Relaxed structures from a DFT study of Ta on Al's site at the 1/2⟨110⟩ edge dislocation in Al (Fm-3m)

They can include metastable forms and reference structures, such as a clean host or a free molecule. Learned potentials proposed many of the starting structures, and made any amorphous part.

The defect in the dipole's cell (Al743Ta), relaxed in PBEsol with the first 502 atoms held:
744
Lattice="44.2214 0 0 0.0733 27.8419 2.4589 0 0 9.8355" pbc="T T T"
Al 5.705 1.381 0.748
Al 17.616 1.38 0.744
Al 8.663 1.494 0.717
Al 11.652 1.538 0.703
Al 14.649 1.497 0.713
Al 26.454 0.918 0.82
Al 23.516 1.069 0.798
Al 2.763 1.239 0.775
Al 20.571 1.227 0.774
Al 23.913 7.932 0.781
Al 21.132 8.079 0.795
Al 18.395 8.247 0.841
Al 4.997 8.258 0.827
Al 7.69 8.405 0.917
Al 15.707 8.394 0.939
Al 10.361 8.413 1.019
Al 13.035 8.398 1.031
Al 7.086 3.719 1.524
Al 16.238 3.718 1.517
Al 10.112 3.793 1.476
Al 13.195 3.79 1.47
Al 25.085 3.265 1.61
Al 22.164 3.411 1.589
Al 4.118 3.578 1.564
Al 19.221 3.568 1.561
Al 25.406 10.202 1.598
Al 22.637 10.352 1.61
Al 3.505 10.539 1.625
Al 19.889 10.521 1.634
Al 28.343 17.11 1.567
Al 25.61 17.272 1.602
Al 22.864 17.443 1.628
Al 0.529 17.454 1.637
Al 3.306 17.599 1.646
Al 20.097 17.596 1.641
Al 6.101 17.719 1.649
Al 17.312 17.719 1.646
Al 8.904 17.8 1.65
Al 11.71 17.828 1.65
Al 14.514 17.8 1.649
Al 6.241 10.697 1.658
Al 17.155 10.689 1.668
Al 8.977 10.79 1.696
Al 11.7 10.8 1.716
Al 14.421 10.78 1.704
Al 11.655 6.036 2.095
Al 8.524 6.027 2.199
Al 14.783 6.018 2.173
Al 32.456 19.421 2.204
Al 35.13 19.397 2.23
Al 5.454 5.922 2.335
Al 17.883 5.912 2.322
Al 29.784 19.413 2.287
Al 37.802 19.424 2.337
Al 23.745 5.62 2.411
Al 20.845 5.761 2.386
Al 24.095 12.63 2.425
Al 21.346 12.799 2.448
Al 27.1 19.546 2.389
Al 40.5 19.578 2.42
Al 24.37 19.717 2.442
Al 1.468 26.739 2.443
Al 22.008 26.727 2.445
Al 4.394 26.88 2.424
Al 19.069 26.879 2.423
Al 7.321 27.003 2.404
Al 16.133 27.007 2.401
Al 4.802 12.976 2.467
Al 18.598 12.964 2.473
Al 7.563 13.094 2.491
Al 10.326 13.146 2.512
Al 13.083 13.143 2.515
Al 15.841 13.085 2.497
Al 43.249 19.729 2.456
Al 1.818 19.867 2.466
Al 21.592 19.866 2.459
Al 4.633 19.992 2.464
Al 18.784 19.995 2.46
Al 7.463 20.091 2.46
Al 10.297 20.148 2.455
Al 13.13 20.15 2.454
Al 15.961 20.096 2.456
Al 27.911 26.417 2.5
Al 24.955 26.569 2.469
Al 22.045 1.147 3.245
Al 4.233 1.311 3.221
Al 19.095 1.305 3.219
Al 7.181 1.444 3.191
Al 16.135 1.446 3.186
Al 10.153 1.526 3.166
Al 13.155 1.528 3.164
Al 22.517 8.003 3.244
Al 25.527 14.91 3.235
Al 24.986 0.992 3.268
Al 19.757 8.16 3.271
Al 6.349 8.34 3.325
Al 17.047 8.333 3.343
Al 22.78 15.08 3.26
Al 20.027 15.244 3.281
Al 3.373 15.255 3.282
Al 6.145 15.385 3.292
Al 17.263 15.379 3.293
Al 8.927 15.467 3.3
Al 11.709 15.494 3.305
Al 14.488 15.464 3.302
Al 26.151 21.96 3.344
Al 41.551 21.98 3.324
Al 0.233 22.114 3.297
Al 23.22 22.108 3.301
Al 3.112 22.243 3.283
Al 20.329 22.245 3.282
Al 5.983 22.359 3.272
Al 8.851 22.444 3.263
Al 14.583 22.448 3.261
Al 17.453 22.364 3.269
Al 11.717 22.477 3.258
Al 9.027 8.428 3.433
Al 38.572 21.845 3.403
Al 11.697 8.394 3.499
Al 14.37 8.41 3.452
Al 29.195 21.825 3.464
Al 32.335 21.783 3.596
Al 35.453 21.777 3.557
Al 11.652 3.796 3.923
Al 20.697 3.488 4.035
Al 17.735 3.647 4
Al 5.596 3.651 4.005
Al 8.59 3.769 3.958
Al 14.726 3.768 3.95
Al 29.711 17.058 4.007
Al 26.977 17.185 4.044
Al 23.627 3.337 4.059
Al 24.019 10.274 4.062
Al 21.261 10.434 4.079
Al 4.874 10.62 4.099
Al 18.521 10.609 4.109
Al 15.787 10.747 4.146
Al 7.609 10.757 4.136
Al 24.239 17.359 4.075
Al 43.371 17.377 4.088
Al 1.915 17.529 4.102
Al 21.483 17.522 4.095
Al 4.702 17.663 4.107
Al 18.706 17.662 4.103
Al 7.502 17.765 4.108
Al 10.307 17.821 4.109
Al 13.113 17.821 4.108
Al 15.914 17.766 4.107
Al 39.931 24.183 4.148
Al 24.828 24.307 4.126
Al 42.873 24.327 4.119
Al 1.567 24.467 4.101
Al 21.895 24.46 4.102
Al 4.472 24.598 4.084
Al 18.979 24.6 4.082
Al 7.372 24.71 4.068
Al 16.072 24.715 4.065
Al 10.271 24.779 4.057
Al 13.17 24.782 4.056
Al 10.341 10.801 4.169
Al 13.059 10.794 4.173
Al 30.812 24.04 4.214
Al 33.891 24.019 4.233
Al 27.795 24.149 4.164
Al 36.945 24.056 4.194
Al 10.096 6.039 4.586
Al 13.213 6.032 4.57
Al 6.968 5.985 4.738
Al 16.353 5.978 4.715
Al 31.12 19.407 4.694
Al 33.794 19.418 4.661
Al 36.464 19.389 4.739
Al 19.376 5.836 4.822
Al 3.973 5.853 4.828
Al 28.445 19.463 4.802
Al 39.144 19.496 4.844
Al 11.724 27.094 4.846
Al 25.187 5.554 4.878
Al 22.299 5.689 4.859
Al 25.473 12.552 4.875
Al 22.72 12.714 4.894
Al 3.424 12.899 4.914
Al 19.973 12.884 4.919
Al 6.181 13.042 4.938
Al 17.221 13.032 4.944
Al 25.742 19.634 4.881
Al 41.868 19.656 4.902
Al 0.419 19.799 4.922
Al 22.986 19.793 4.912
Al 3.223 19.931 4.925
Al 20.191 19.933 4.919
Al 6.047 20.046 4.921
Al 17.374 20.05 4.917
Al 8.88 20.126 4.916
Al 14.546 20.129 4.914
Al 11.713 20.156 4.913
Al 26.432 26.49 4.943
Al 23.481 26.648 4.915
Al 44.226 26.667 4.911
Al 2.931 26.811 4.892
Al 20.538 26.804 4.893
Al 5.857 26.946 4.872
Al 17.601 26.947 4.871
Al 8.787 27.05 4.854
Al 14.664 27.054 4.852
Al 8.945 13.128 4.961
Al 14.462 13.121 4.967
Al 11.705 13.151 4.976
Al 29.393 26.355 4.975
Al 8.663 1.494 5.635
Al 11.652 1.538 5.621
Al 14.649 1.497 5.631
Al 26.454 0.919 5.738
Al 23.516 1.069 5.716
Al 2.763 1.239 5.692
Al 20.571 1.227 5.692
Al 5.705 1.381 5.666
Al 17.616 1.38 5.662
Al 23.913 7.932 5.698
Al 21.132 8.079 5.712
Al 4.997 8.258 5.745
Al 26.903 14.833 5.681
Al 24.154 14.994 5.707
Al 1.99 15.178 5.734
Al 21.405 15.164 5.73
Al 4.758 15.325 5.746
Al 18.647 15.317 5.747
Al 1.674 22.179 5.749
Al 21.772 22.178 5.749
Al 4.548 22.304 5.736
Al 18.89 22.308 5.734
Al 7.418 22.407 5.726
Al 16.018 22.412 5.723
Al 10.284 22.468 5.719
Al 13.15 22.47 5.718
Al 18.395 8.247 5.759
Al 7.69 8.405 5.835
Al 7.536 15.433 5.756
Al 15.876 15.428 5.757
Al 10.318 15.488 5.762
Al 13.099 15.486 5.763
Al 27.652 21.885 5.85
Al 40.076 21.911 5.812
Al 24.678 22.036 5.776
Al 43.008 22.048 5.767
Al 10.361 8.413 5.937
Al 13.035 8.397 5.948
Al 15.707 8.394 5.856
Al 37.025 21.797 5.938
Al 30.769 21.792 6.005
Al 33.892 21.778 6.059
Al 7.086 3.719 6.442
Al 16.238 3.718 6.435
Al 10.112 3.792 6.393
Al 13.195 3.789 6.388
Al 25.085 3.265 6.528
Al 22.164 3.411 6.507
Al 4.118 3.578 6.481
Al 19.221 3.568 6.479
Al 25.406 10.202 6.516
Al 22.637 10.352 6.528
Al 3.505 10.539 6.543
Al 28.343 17.11 6.485
Al 25.61 17.272 6.52
Al 22.864 17.443 6.545
Al 20.435 24.532 6.55
Al 5.922 24.658 6.534
Al 17.525 24.662 6.532
Al 8.822 24.752 6.52
Al 11.72 24.79 6.514
Al 14.621 24.756 6.518
Al 19.889 10.521 6.552
Al 6.241 10.697 6.576
Al 17.155 10.689 6.586
Al 8.977 10.79 6.614
Al 11.7 10.8 6.634
Al 14.421 10.78 6.622
Al 0.529 17.454 6.555
Al 3.306 17.599 6.564
Al 20.097 17.596 6.559
Al 6.101 17.719 6.567
Al 17.312 17.719 6.564
Al 8.904 17.8 6.567
Al 11.71 17.828 6.567
Al 14.514 17.8 6.566
Al 29.296 24.082 6.648
Al 38.444 24.113 6.628
Al 26.307 24.227 6.601
Al 41.407 24.255 6.591
Al 0.112 24.398 6.568
Al 23.359 24.385 6.572
Al 3.02 24.534 6.551
Al 32.348 24.023 6.691
Al 35.428 24.026 6.677
Al 11.655 6.036 7.013
Al 8.525 6.027 7.116
Al 14.782 6.018 7.09
Al 32.456 19.421 7.122
Al 35.13 19.397 7.148
Al 17.883 5.912 7.24
Al 29.784 19.413 7.205
Al 23.745 5.62 7.328
Al 20.845 5.761 7.304
Al 5.454 5.922 7.253
Al 24.095 12.63 7.343
Al 37.801 19.424 7.254
Al 27.1 19.546 7.307
Al 40.499 19.578 7.338
Al 4.394 26.88 7.342
Al 19.069 26.879 7.341
Al 7.321 27.003 7.321
Al 16.133 27.007 7.319
Al 10.255 27.081 7.307
Al 13.195 27.084 7.307
Al 21.346 12.799 7.365
Al 4.802 12.976 7.385
Al 18.598 12.964 7.391
Al 7.563 13.094 7.408
Al 10.326 13.146 7.43
Al 13.083 13.143 7.433
Al 15.841 13.085 7.415
Al 24.37 19.717 7.36
Al 43.249 19.729 7.374
Al 1.818 19.867 7.383
Al 21.592 19.866 7.376
Al 4.633 19.992 7.382
Al 18.784 19.995 7.377
Al 7.463 20.091 7.377
Al 10.297 20.148 7.373
Al 13.13 20.15 7.372
Al 15.961 20.096 7.374
Al 27.911 26.417 7.418
Al 24.955 26.569 7.387
Al 1.468 26.739 7.361
Al 22.008 26.727 7.363
Al 4.233 1.311 8.139
Al 19.095 1.305 8.136
Al 7.181 1.444 8.108
Al 16.135 1.446 8.104
Al 10.153 1.526 8.083
Al 13.154 1.528 8.081
Al 24.986 0.992 8.185
Al 22.045 1.147 8.163
Al 22.518 8.003 8.161
Al 19.757 8.159 8.188
Al 6.349 8.34 8.242
Al 25.527 14.91 8.153
Al 22.78 15.08 8.178
Al 20.027 15.244 8.198
Al 3.373 15.255 8.199
Al 6.145 15.385 8.21
Al 17.263 15.379 8.211
Al 8.927 15.467 8.218
Al 11.709 15.494 8.223
Al 14.488 15.464 8.22
Al 41.551 21.98 8.242
Al 0.233 22.114 8.215
Al 23.22 22.108 8.219
Al 3.112 22.243 8.201
Al 20.329 22.245 8.2
Al 5.983 22.359 8.19
Al 8.851 22.444 8.18
Al 14.583 22.448 8.178
Al 17.453 22.364 8.187
Al 11.717 22.477 8.176
Al 17.047 8.334 8.26
Al 38.571 21.845 8.321
Al 26.151 21.96 8.262
Al 9.026 8.428 8.35
Al 11.697 8.394 8.416
Al 14.37 8.41 8.369
Al 29.195 21.825 8.382
Al 32.335 21.783 8.514
Al 35.454 21.777 8.475
Al 11.652 3.796 8.841
Al 17.735 3.647 8.917
Al 5.597 3.651 8.922
Al 8.59 3.769 8.875
Al 14.726 3.768 8.867
Al 29.711 17.058 8.924
Al 23.627 3.337 8.976
Al 20.697 3.488 8.953
Al 24.019 10.274 8.979
Al 21.261 10.434 8.996
Al 4.874 10.62 9.017
Al 18.522 10.609 9.026
Al 26.977 17.185 8.961
Al 24.239 17.359 8.993
Al 43.371 17.377 9.005
Al 1.915 17.529 9.019
Al 21.483 17.522 9.012
Al 4.702 17.663 9.024
Al 18.706 17.662 9.021
Al 7.502 17.765 9.025
Al 10.307 17.821 9.026
Al 13.113 17.821 9.025
Al 15.914 17.766 9.024
Al 24.828 24.307 9.044
Al 42.874 24.327 9.037
Al 1.567 24.467 9.018
Al 21.895 24.46 9.019
Al 4.472 24.598 9.001
Al 18.979 24.6 8.999
Al 7.372 24.71 8.985
Al 16.072 24.715 8.983
Al 10.271 24.779 8.975
Al 13.17 24.782 8.974
Al 15.787 10.747 9.063
Al 7.609 10.757 9.053
Al 10.341 10.801 9.086
Al 13.059 10.794 9.09
Al 30.812 24.04 9.132
Al 27.795 24.149 9.081
Al 36.945 24.057 9.111
Al 39.931 24.182 9.066
Al 33.891 24.019 9.151
Al 10.095 6.039 9.503
Al 13.213 6.032 9.488
Al 16.352 5.978 9.631
Al 31.12 19.407 9.612
Al 33.794 19.418 9.578
Al 19.376 5.836 9.739
Al 3.973 5.853 9.745
Al 6.968 5.985 9.654
Al 36.464 19.389 9.656
Al 28.445 19.463 9.719
Al 25.187 5.554 9.795
Al 22.299 5.689 9.777
Al 25.473 12.552 9.792
Al 22.72 12.714 9.812
Al 3.424 12.899 9.832
Al 19.973 12.884 9.837
Al 39.145 19.496 9.761
Al 25.742 19.634 9.798
Al 41.868 19.656 9.819
Al 0.419 19.799 9.839
Al 22.986 19.793 9.829
Al 3.223 19.932 9.842
Al 20.191 19.933 9.836
Al 6.047 20.046 9.838
Al 17.374 20.05 9.834
Al 8.88 20.126 9.833
Al 14.546 20.129 9.831
Al 11.713 20.156 9.83
Al 23.481 26.648 9.833
Al 44.226 26.667 9.828
Al 2.931 26.811 9.81
Al 20.538 26.804 9.81
Al 5.857 26.946 9.79
Al 17.601 26.948 9.788
Al 8.787 27.05 9.771
Al 11.724 27.094 9.764
Al 14.664 27.054 9.77
Al 6.181 13.042 9.855
Al 17.221 13.032 9.861
Al 8.945 13.128 9.878
Al 14.462 13.122 9.884
Al 11.705 13.151 9.893
Al 29.393 26.355 9.893
Al 26.432 26.49 9.86
Al 26.903 14.833 10.599
Al 24.154 14.994 10.624
Al 21.405 15.164 10.648
Al 7.418 22.407 10.643
Al 16.018 22.412 10.64
Al 10.284 22.468 10.636
Al 13.15 22.47 10.635
Al 1.99 15.178 10.651
Al 4.758 15.325 10.664
Al 18.647 15.317 10.664
Al 7.536 15.433 10.673
Al 15.876 15.428 10.674
Al 10.318 15.488 10.68
Al 13.099 15.486 10.681
Al 40.076 21.911 10.729
Al 24.677 22.036 10.693
Al 43.008 22.048 10.684
Al 1.674 22.179 10.666
Al 21.772 22.178 10.667
Al 4.548 22.304 10.654
Al 18.89 22.308 10.651
Al 27.652 21.885 10.767
Al 30.769 21.792 10.922
Al 37.025 21.797 10.855
Al 33.892 21.778 10.976
Al 17.525 24.662 11.449
Al 8.822 24.751 11.437
Al 11.72 24.79 11.431
Al 14.621 24.756 11.435
Al 38.444 24.113 11.545
Al 26.307 24.227 11.519
Al 41.407 24.255 11.508
Al 0.112 24.398 11.485
Al 23.359 24.385 11.489
Al 3.02 24.534 11.468
Al 20.435 24.532 11.468
Al 5.922 24.658 11.452
Al 32.348 24.023 11.608
Al 35.428 24.026 11.594
Al 29.296 24.082 11.565
Al 10.255 27.081 12.225
Al 13.195 27.084 12.224
Al 35.27 0.747 0.849
Al 29.393 0.797 0.841
Al 38.198 0.833 0.834
Al 41.127 0.954 0.816
Al 44.053 1.096 0.796
Al 29.555 7.709 0.785
Al 32.396 7.679 0.793
Al 35.225 7.671 0.809
Al 38.036 7.728 0.802
Al 26.727 7.805 0.781
Al 40.86 7.849 0.78
Al 43.683 7.964 0.774
Al 2.251 8.104 0.786
Al 32.331 0.73 0.854
Al 31.077 17.032 1.534
Al 33.796 17.017 1.523
Al 36.522 17.031 1.548
Al 33.796 3.031 1.646
Al 27.993 3.14 1.628
Al 30.9 3.057 1.639
Al 36.697 3.098 1.625
Al 39.598 3.176 1.624
Al 42.498 3.302 1.604
Al 1.19 3.436 1.588
Al 30.98 10.019 1.583
Al 33.767 10.011 1.578
Al 36.602 9.995 1.614
Al 28.193 10.082 1.593
Al 39.434 10.133 1.579
Al 42.208 10.242 1.587
Al 0.752 10.378 1.604
Al 39.257 17.138 1.585
Al 41.995 17.299 1.619
Al 29.5 5.394 2.435
Al 35.247 5.377 2.442
Al 38.082 5.437 2.433
Al 26.626 5.492 2.426
Al 40.954 5.531 2.431
Al 43.841 5.653 2.407
Al 2.512 5.784 2.388
Al 32.393 12.337 2.389
Al 35.183 12.308 2.393
Al 29.623 12.38 2.398
Al 37.971 12.368 2.403
Al 26.854 12.482 2.41
Al 40.755 12.517 2.409
Al 43.513 12.659 2.426
Al 2.047 12.819 2.445
Al 32.382 5.351 2.451
Al 30.881 26.309 2.529
Al 33.88 26.279 2.538
Al 36.865 26.332 2.522
Al 39.819 26.451 2.492
Al 42.76 26.594 2.463
Al 1.298 1.166 3.244
Al 30.965 7.68 3.244
Al 33.822 7.661 3.245
Ta 36.631 7.697 3.242
Al 28.138 7.753 3.241
Al 39.436 7.779 3.237
Al 25.316 7.866 3.239
Al 42.284 7.9 3.233
Al 0.863 8.034 3.237
Al 31.039 14.69 3.189
Al 33.8 14.66 3.183
Al 36.558 14.666 3.201
Al 28.279 14.769 3.211
Al 39.318 14.785 3.222
Al 42.077 14.938 3.247
Al 33.804 0.729 3.31
Al 30.857 0.75 3.304
Al 36.735 0.802 3.299
Al 27.921 0.852 3.289
Al 39.662 0.892 3.281
Al 42.594 1.021 3.26
Al 3.632 8.179 3.26
Al 0.612 15.099 3.267
Al 2.65 3.507 4.035
Al 29.595 10.04 4.049
Al 32.405 9.989 4.037
Al 35.21 9.978 4.047
Al 37.99 10.032 4.045
Al 40.786 10.16 4.04
Al 32.44 17.017 3.983
Al 35.159 17.012 3.989
Al 37.887 17.069 4.024
Al 32.334 3.022 4.104
Al 29.445 3.087 4.094
Al 35.244 3.064 4.1
Al 38.153 3.139 4.09
Al 26.54 3.2 4.079
Al 41.064 3.225 4.074
Al 43.956 3.364 4.056
Al 26.798 10.138 4.054
Al 43.583 10.303 4.057
Al 2.129 10.458 4.072
Al 40.623 17.213 4.063
Al 33.796 12.32 4.849
Al 33.762 5.319 4.909
Al 28.062 5.441 4.891
Al 30.919 5.354 4.905
Al 36.665 5.401 4.872
Al 39.569 5.45 4.895
Al 42.417 5.581 4.88
Al 1.062 5.72 4.858
Al 31.018 12.342 4.854
Al 36.578 12.326 4.864
Al 28.239 12.422 4.862
Al 39.359 12.444 4.864
Al 42.128 12.576 4.878
Al 0.67 12.737 4.894
Al 41.291 26.523 4.935
Al 32.379 26.284 4.996
Al 35.38 26.3 4.99
Al 38.341 26.391 4.964
Al 32.42 14.667 5.639
Al 35.179 14.666 5.646
Al 38.2 0.826 5.745
Al 41.133 0.949 5.731
Al 44.058 1.091 5.713
Al 29.555 7.713 5.703
Al 32.395 7.652 5.698
Al 35.223 7.676 5.68
Al 38.038 7.734 5.675
Al 26.727 7.806 5.699
Al 40.861 7.824 5.686
Al 43.683 7.968 5.692
Al 2.251 8.106 5.704
Al 29.661 14.718 5.656
Al 37.937 14.729 5.669
Al 40.697 14.853 5.691
Al 43.452 15.015 5.714
Al 32.327 0.724 5.769
Al 35.27 0.741 5.761
Al 29.389 0.792 5.759
Al 31.078 17.031 6.45
Al 33.798 17.014 6.439
Al 27.99 3.138 6.546
Al 36.696 3.065 6.54
Al 39.611 3.16 6.541
Al 42.513 3.29 6.53
Al 1.193 3.435 6.504
Al 31.009 10.001 6.498
Al 33.818 9.985 6.506
Al 28.198 10.083 6.509
Al 39.382 10.104 6.504
Al 42.179 10.224 6.499
Al 0.746 10.38 6.52
Al 36.521 17.032 6.463
Al 39.256 17.133 6.502
Al 41.994 17.297 6.535
Al 30.886 3.044 6.565
Al 33.787 3.015 6.563
Al 36.602 10.042 6.565
Al 35.223 5.349 7.315
Al 38.106 5.414 7.307
Al 26.623 5.493 7.343
Al 40.981 5.52 7.349
Al 43.844 5.652 7.328
Al 2.514 5.785 7.304
Al 32.405 12.325 7.306
Al 35.186 12.342 7.326
Al 29.625 12.375 7.314
Al 37.968 12.402 7.332
Al 26.854 12.482 7.327
Al 40.746 12.507 7.325
Al 43.513 12.655 7.34
Al 32.353 5.337 7.371
Al 29.497 5.394 7.359
Al 2.049 12.819 7.362
Al 30.88 26.307 7.446
Al 36.864 26.336 7.435
Al 39.82 26.45 7.407
Al 42.76 26.594 7.379
Al 33.881 26.278 7.455
Al 42.28 7.899 8.15
Al 31.039 14.689 8.103
Al 33.798 14.669 8.097
Al 36.557 14.694 8.121
Al 28.279 14.767 8.126
Al 39.319 14.791 8.138
Al 33.799 0.722 8.23
Al 30.859 0.75 8.228
Al 36.736 0.775 8.214
Al 27.923 0.853 8.21
Al 39.666 0.883 8.201
Al 42.592 1.02 8.184
Al 1.298 1.167 8.163
Al 30.969 7.682 8.163
Al 33.796 7.662 8.164
Al 36.63 7.697 8.16
Al 28.136 7.754 8.159
Al 39.464 7.782 8.152
Al 25.317 7.866 8.156
Al 0.865 8.034 8.155
Al 3.631 8.179 8.178
Al 42.077 14.937 8.16
Al 0.611 15.097 8.181
Al 32.44 17.021 8.9
Al 35.158 17.014 8.906
Al 37.889 17.07 8.942
Al 32.347 3.033 9.026
Al 35.246 3.034 9.001
Al 29.446 3.093 9.015
Al 38.149 3.109 8.989
Al 26.54 3.2 8.996
Al 41.049 3.234 8.995
Al 43.955 3.369 8.976
Al 2.651 3.507 8.953
Al 29.591 10.042 8.965
Al 32.384 10.001 8.955
Al 35.193 10.006 9.006
Al 26.796 10.138 8.973
Al 38.009 10.065 9.006
Al 40.811 10.175 8.956
Al 43.588 10.306 8.97
Al 2.132 10.458 8.99
Al 40.624 17.216 8.979
Al 33.822 5.347 9.821
Al 28.066 5.439 9.809
Al 30.951 5.371 9.83
Al 36.663 5.361 9.751
Al 39.507 5.474 9.804
Al 42.386 5.597 9.802
Al 1.06 5.719 9.776
Al 33.785 12.336 9.766
Al 28.234 12.425 9.78
Al 31.004 12.353 9.764
Al 36.577 12.367 9.787
Al 39.366 12.459 9.781
Al 42.139 12.589 9.789
Al 0.675 12.74 9.811
Al 32.377 26.281 9.913
Al 35.377 26.298 9.909
Al 38.345 26.387 9.882
Al 41.292 26.52 9.852
Al 29.658 14.722 10.574
Al 32.417 14.673 10.558
Al 35.177 14.676 10.571
Al 37.938 14.737 10.592
Al 40.7 14.862 10.61
Al 43.456 15.019 10.632
